Relaxed surfaces of GaSc2Pt5 (Cmmm)

Miller indices refer to the conventional cell with roughly a = 7.5 Å, b = 8.2 Å, c = 4.2 Å. A slab's termination, or an adsorbate's site, needn't be the most stable one. Unless it was free, the lattice is the bulk crystal's, which may come from another functional.

A (221) slab (4 Ga, 20 Pt and 8 Sc atoms), relaxed in r2SCAN:
32
Lattice="5.608 0 0 0.4075 9.8284 0 0 0 22.0719" pbc="T T F"
Sc 2.186 5.686 7.435
Sc 4.458 0.568 7.62
Pt 1.647 0.695 7.55
Ga 0.499 3.081 7.572
Pt 3.344 3.162 7.637
Pt 3.481 8.09 7.63
Pt 0.717 8.005 7.679
Pt 4.971 5.469 7.774
Pt 1.578 4.129 9.738
Sc 2.093 9.027 9.735
Pt 0.202 1.593 9.891
Pt 3.027 1.573 9.891
Ga 0.445 6.506 9.861
Pt 3.231 6.464 9.867
Sc 4.381 3.952 9.972
Pt 4.88 8.889 10.057
Pt 1.544 7.446 12.015
Sc 1.634 2.554 12.1
Pt 2.784 0.042 12.205
Ga 5.571 0 12.211
Pt 0.206 4.913 12.181
Pt 2.989 4.933 12.181
Pt 4.438 2.377 12.334
Sc 4.33 7.307 12.337
Pt 1.044 1.037 14.298
Pt 2.671 3.343 14.435
Pt 2.942 8.245 14.442
Pt 5.706 8.329 14.393
Ga 5.516 3.424 14.5
Pt 4.368 5.811 14.522
Sc 1.557 5.938 14.452
Sc 3.829 0.82 14.637

A (221) slab with CO added as an adsorbate (1 C, 4 Ga, 1 O, 20 Pt and 8 Sc atoms), relaxed in r2SCAN with the first 16 atoms held:
34
Lattice="5.608 0 0 0.4075 9.8284 0 0 0 22.0719" pbc="T T F"
Sc 2.186 5.686 6.185
Pt 1.647 0.695 6.3
Ga 0.499 3.081 6.322
Sc 4.458 0.568 6.37
Pt 3.344 3.162 6.387
Pt 0.717 8.005 6.429
Pt 3.481 8.09 6.38
Pt 4.971 5.469 6.524
Pt 1.578 4.129 8.488
Sc 2.093 9.027 8.485
Pt 0.202 1.593 8.641
Pt 3.027 1.573 8.641
Ga 0.445 6.506 8.611
Pt 3.231 6.464 8.617
Sc 4.381 3.952 8.722
Pt 4.88 8.889 8.807
Pt 1.554 7.444 10.762
Ga 5.579 0.026 10.935
Sc 1.631 2.558 10.865
Pt 2.974 4.95 10.933
Pt 5.785 4.941 10.948
Pt 2.805 0.026 10.978
Pt 4.432 2.39 11.096
Sc 4.336 7.32 11.067
Pt 1.036 1.024 13.073
Pt 5.73 8.384 13.104
Pt 2.658 3.362 13.202
Sc 1.491 5.896 13.184
Ga 5.505 3.412 13.315
Pt 4.33 5.772 13.334
Pt 2.911 8.259 13.268
Sc 3.814 0.875 13.419
C 3.565 7.009 14.762
O 3.567 7.054 15.936

A (221) slab with CO added as an adsorbate (1 C, 4 Ga, 1 O, 20 Pt and 8 Sc atoms), relaxed in r2SCAN with the first 16 atoms held:
34
Lattice="5.608 0 0 0.4075 9.8284 0 0 0 22.0719" pbc="T T F"
Sc 2.186 5.686 6.185
Pt 1.647 0.695 6.3
Ga 0.499 3.081 6.322
Sc 4.458 0.568 6.37
Pt 3.344 3.162 6.387
Pt 0.717 8.005 6.429
Pt 3.481 8.09 6.38
Pt 4.971 5.469 6.524
Pt 1.578 4.129 8.488
Sc 2.093 9.027 8.485
Pt 0.202 1.593 8.641
Pt 3.027 1.573 8.641
Ga 0.445 6.506 8.611
Pt 3.231 6.464 8.617
Sc 4.381 3.952 8.722
Pt 4.88 8.889 8.807
Sc 1.64 2.538 10.836
Pt 1.542 7.435 10.759
Pt 2.794 0.034 10.942
Ga 5.584 0.005 10.926
Pt 5.798 4.923 10.978
Pt 2.995 4.951 10.967
Pt 4.446 2.372 11.093
Sc 4.331 7.323 11.081
Pt 1.058 0.949 13.065
Pt 5.712 8.326 13.123
Pt 2.647 3.276 13.169
Sc 1.572 5.924 13.17
Pt 2.921 8.248 13.184
Ga 5.615 3.296 13.267
Sc 3.834 0.791 13.396
Pt 4.391 5.587 13.384
C 4.334 5.922 15.216
O 4.313 6.139 16.342

A (221) slab (4 Ga, 20 Pt and 8 Sc atoms), relaxed in HSE06+D4 with the first 16 atoms held:
32
Lattice="5.608 0 0 0.4075 9.8284 0 0 0 22.0719" pbc="T T F"
Sc 2.186 5.686 6.185
Pt 1.647 0.695 6.3
Ga 0.499 3.081 6.322
Sc 4.458 0.568 6.37
Pt 3.344 3.162 6.387
Pt 0.717 8.005 6.429
Pt 3.481 8.09 6.38
Pt 4.971 5.469 6.524
Pt 1.578 4.129 8.488
Sc 2.093 9.027 8.485
Pt 0.202 1.593 8.641
Pt 3.027 1.573 8.641
Ga 0.445 6.506 8.611
Pt 3.231 6.464 8.617
Sc 4.381 3.952 8.722
Pt 4.88 8.889 8.807
Pt 1.552 7.451 10.726
Sc 1.643 2.56 10.8
Pt 2.786 0.043 10.907
Ga 5.578 0.006 10.905
Pt 0.213 4.918 10.875
Pt 2.993 4.93 10.892
Pt 4.44 2.376 11.04
Sc 4.331 7.306 11.03
Pt 1.053 1.041 12.961
Pt 2.678 3.338 13.117
Sc 1.574 5.944 13.136
Pt 2.958 8.236 13.114
Pt 5.712 8.323 13.055
Ga 5.546 3.428 13.156
Pt 4.39 5.809 13.192
Sc 3.835 0.806 13.314

A (221) slab with CO added as an adsorbate (1 C, 4 Ga, 1 O, 20 Pt and 8 Sc atoms), relaxed in HSE06+D4 with the first 16 atoms held:
34
Lattice="5.608 0 0 0.4075 9.8284 0 0 0 22.0719" pbc="T T F"
Sc 2.186 5.686 6.185
Pt 1.647 0.695 6.3
Ga 0.499 3.081 6.322
Sc 4.458 0.568 6.37
Pt 3.344 3.162 6.387
Pt 0.717 8.005 6.429
Pt 3.481 8.09 6.38
Pt 4.971 5.469 6.524
Pt 1.578 4.129 8.488
Sc 2.093 9.027 8.485
Pt 0.202 1.593 8.641
Pt 3.027 1.573 8.641
Ga 0.445 6.506 8.611
Pt 3.231 6.464 8.617
Sc 4.381 3.952 8.722
Pt 4.88 8.889 8.807
Pt 1.554 7.451 10.722
Sc 1.631 2.572 10.826
Pt 2.796 0.029 10.93
Ga 5.572 0.038 10.885
Pt 2.968 4.95 10.894
Pt 5.783 4.952 10.895
Pt 4.425 2.396 11.046
Sc 4.332 7.32 11.008
Pt 1.029 1.038 12.987
Pt 5.726 8.377 13.023
Pt 2.669 3.368 13.147
Sc 1.502 5.887 13.131
Ga 5.498 3.424 13.24
Pt 2.918 8.248 13.167
Sc 3.804 0.883 13.337
Pt 4.341 5.781 13.256
C 3.607 7.05 14.67
O 3.612 7.095 15.835

A (221) slab with CO added as an adsorbate (1 C, 4 Ga, 1 O, 20 Pt and 8 Sc atoms), relaxed in HSE06+D4 with the first 16 atoms held:
34
Lattice="5.608 0 0 0.4075 9.8284 0 0 0 22.0719" pbc="T T F"
Sc 2.186 5.686 6.185
Pt 1.647 0.695 6.3
Ga 0.499 3.081 6.322
Sc 4.458 0.568 6.37
Pt 3.344 3.162 6.387
Pt 0.717 8.005 6.429
Pt 3.481 8.09 6.38
Pt 4.971 5.469 6.524
Pt 1.578 4.129 8.488
Sc 2.093 9.027 8.485
Pt 0.202 1.593 8.641
Pt 3.027 1.573 8.641
Ga 0.445 6.506 8.611
Pt 3.231 6.464 8.617
Sc 4.381 3.952 8.722
Pt 4.88 8.889 8.807
Pt 1.54 7.444 10.719
Sc 1.64 2.549 10.793
Pt 2.785 0.037 10.9
Ga 5.573 0.015 10.878
Pt 2.992 4.948 10.919
Pt 5.797 4.933 10.915
Pt 4.438 2.38 11.046
Sc 4.32 7.32 11.023
Pt 1.049 0.972 12.977
Pt 5.7 8.322 13.034
Pt 2.653 3.287 13.109
Sc 1.575 5.921 13.102
Pt 2.925 8.237 13.102
Ga 5.617 3.319 13.192
Sc 3.824 0.796 13.317
Pt 4.398 5.599 13.301
C 4.35 5.902 15.139
O 4.334 6.1 16.261
